Relaxed point defects in HfTa5C5 (C2/m)

Each is one defect in a periodic cell, named by the atoms that it adds and removes. Nearby atoms may have rearranged, and its site needn't be the most stable one. Unless it was free, the lattice is the bulk crystal's, which may come from another functional.

As in place of one Hf atom (AsC30Hf5Ta30), relaxed in r2SCAN:
66
Lattice="-2.9816 6.7561 -5.9516 -5.9633 0 -11.9032 -9.9573 0 0.0084" pbc="T T T"
C -12.925 4.505 -15.84
Ta -14.92 4.509 -14.875
Ta -7.008 2.265 -13.886
C -16.918 4.507 -13.902
Ta -11.986 4.503 -13.87
Ta -13.893 2.255 -12.875
C -8.901 2.252 -12.896
C -13.888 4.504 -12.894
Ta -8.918 4.504 -12.87
C -5.963 2.187 -11.903
Hf -10.942 2.252 -11.899
C -10.942 4.504 -11.899
Hf -5.963 4.51 -11.903
Ta -12.961 0 -10.919
C -7.977 0 -10.918
C -12.983 2.252 -10.902
Ta -7.99 2.255 -10.923
Ta -12.965 4.504 -10.928
C -7.996 4.504 -10.904
Ta -9.919 0 -9.917
C -4.991 0 -9.93
Ta -14.876 2.265 -9.912
C -9.943 2.251 -9.888
Ta -9.898 4.503 -9.928
C -4.966 4.507 -9.896
Ta -6.963 0 -8.931
Ta -11.939 2.247 -8.923
Ta -6.964 4.509 -8.923
C -8.953 0 -7.963
C -13.936 2.249 -7.951
C -8.959 4.505 -7.958
Ta -4.017 0 -7.913
Ta -9.004 2.253 -7.918
Ta -4.026 4.491 -7.935
Ta -10.912 0 -6.924
C -5.925 0 -6.946
C -10.906 2.252 -6.942
Ta -5.937 2.252 -6.918
Ta -10.912 4.501 -6.923
C -5.919 4.504 -6.944
C -2.982 0 -5.952
Hf -2.982 2.246 -5.952
C -2.982 4.569 -5.952
Hf -7.96 0 -5.947
C -7.96 2.253 -5.947
Hf -7.96 4.505 -5.947
Ta -5.009 0 -4.971
Ta -9.984 2.252 -4.977
C -5.014 2.252 -4.953
C -10.001 4.504 -4.951
Ta -5.009 4.501 -4.972
C -9.995 0 -4.949
Ta -11.903 0 -3.982
Ta -6.916 2.253 -3.976
Ta -11.894 4.491 -3.96
C -6.967 0 -3.932
C -1.985 2.249 -3.944
Ta -8.958 0 -2.964
Ta -3.982 2.247 -2.972
C -10.93 0 -1.964
Ta -6.001 0 -1.978
C -5.977 2.251 -2.007
C -7.943 0 -0.977
Ta -2.96 0 -0.976
C -4.979 0 0.004
As 0 0 0

As in place of one Ta atom (AsC30Hf6Ta29), relaxed in r2SCAN:
66
Lattice="-2.9816 6.7561 -5.9516 -5.9633 0 -11.9032 -9.9573 0 0.0084" pbc="T T T"
Ta -17.819 4.529 -15.882
C -12.922 4.516 -15.844
Ta -14.924 4.501 -14.868
Ta -6.995 2.252 -13.881
C -16.921 4.512 -13.899
Ta -12.03 4.555 -13.857
Ta -13.902 2.252 -12.881
C -8.911 2.269 -12.911
C -13.891 4.499 -12.882
Ta -8.895 4.528 -12.836
C -5.969 2.238 -11.884
Hf -10.946 2.27 -11.911
C -10.937 4.52 -11.916
Hf -5.96 4.484 -11.886
C -8.045 0.002 -10.981
Ta -8.012 2.219 -10.979
Ta -12.913 0.002 -10.946
C -12.967 2.259 -10.906
Ta -12.959 4.504 -10.909
C -7.997 4.488 -10.894
C -14.867 0.002 -9.884
Ta -9.909 0.002 -9.939
Ta -14.837 2.23 -9.93
C -9.941 2.244 -9.893
Ta -9.91 4.498 -9.925
C -4.965 4.489 -9.888
As -6.733 0.003 -8.868
Ta -11.942 2.26 -8.916
Ta -6.965 4.45 -8.926
C -8.963 4.49 -7.963
Ta -13.89 0.002 -7.887
C -9.023 0.002 -7.941
C -13.939 2.248 -7.948
Ta -9.048 2.205 -7.906
Ta -4.013 4.508 -7.93
C -5.93 4.491 -6.96
Ta -10.975 0.002 -6.885
C -5.872 0.002 -6.892
Ta -5.914 2.232 -6.885
C -10.909 2.261 -6.931
Ta -10.921 4.509 -6.93
C -7.955 2.24 -5.964
Hf -7.965 4.49 -5.96
Hf -7.971 0.002 -5.927
C -2.979 0.002 -5.918
Hf -2.978 2.276 -5.935
C -2.987 4.523 -5.932
Ta -9.978 2.256 -4.958
C -9.986 4.501 -4.955
Ta -5.031 4.542 -5.028
C -10.003 0.002 -4.935
Ta -4.968 0.002 -4.918
C -5.016 2.272 -4.943
Ta -11.897 0.002 -3.957
Ta -6.928 2.262 -3.973
C -6.959 0.003 -3.938
C -1.983 2.271 -3.937
Ta -8.953 0.002 -2.967
Ta -3.983 2.311 -2.974
C -10.956 0.002 -2.003
Ta -6.017 0.003 -1.984
C -5.981 2.271 -2.011
C -7.914 0.002 -0.996
Ta -3.001 0.002 -1.047
Hf -9.966 0.002 -0.019
C -4.984 0.002 -0.016

As in place of one C atom (AsC29Hf6Ta30), relaxed in r2SCAN:
66
Lattice="-2.9816 6.7561 -5.9516 -5.9633 0 -11.9032 -9.9573 0 0.0084" pbc="T T T"
C -12.932 4.509 -15.841
Ta -14.926 4.492 -14.872
C -16.923 4.492 -13.903
Ta -11.993 4.498 -13.871
C -8.914 2.19 -12.899
Ta -13.908 2.256 -12.868
C -13.88 4.497 -12.883
Ta -8.919 4.317 -12.843
Hf -10.957 2.243 -11.893
C -5.966 2.251 -11.901
C -10.934 4.501 -11.902
Hf -5.964 4.508 -11.905
C -8.033 0.002 -10.957
Ta -12.952 0.002 -10.948
Ta -7.979 2.248 -10.913
C -12.98 2.258 -10.909
Ta -12.968 4.496 -10.916
C -7.997 4.484 -10.889
Ta -9.943 0.002 -9.925
C -4.975 0.002 -9.885
Ta -14.872 2.249 -9.924
C -9.95 2.252 -9.889
Ta -9.907 4.493 -9.922
C -4.966 4.5 -9.889
Ta -7.085 0.002 -9.084
Ta -11.944 2.268 -8.92
Ta -6.969 4.511 -8.938
Ta -13.602 0.002 -8.091
C -8.952 0.002 -7.965
C -13.942 2.269 -7.951
Ta -9.011 2.262 -7.919
C -8.964 4.499 -7.949
Ta -4.009 4.519 -7.928
As -5.803 0.002 -6.975
Ta -10.912 0.002 -6.923
C -10.898 2.263 -6.932
Ta -5.937 2.443 -6.892
Ta -10.926 4.505 -6.917
C -5.932 4.571 -6.948
C -7.953 2.259 -5.951
Hf -2.982 2.252 -5.954
C -12.923 0.002 -5.94
Hf -8.059 0.002 -5.886
Hf -7.976 4.517 -5.942
C -2.984 4.51 -5.949
Ta -9.987 2.264 -4.964
C -9.998 4.503 -4.958
Ta -4.997 4.512 -4.962
C -10.004 0.002 -4.924
C -5.015 2.276 -4.937
Ta -4.88 0.002 -4.683
Ta -11.891 0.002 -3.977
Ta -6.926 2.267 -3.971
Ta -11.89 4.512 -3.972
C -6.967 0.002 -3.927
C -1.984 2.26 -3.938
Ta -8.956 0.002 -2.952
Ta -3.987 2.249 -2.986
C -10.952 0.002 -2.006
Ta -6.023 0.002 -1.958
Ta -1.027 2.241 -1.976
C -5.982 2.261 -1.998
C -7.937 0.002 -0.999
Ta -2.96 0.002 -0.975
Hf -9.948 0.002 -0.006
C -4.987 0.002 -0.001
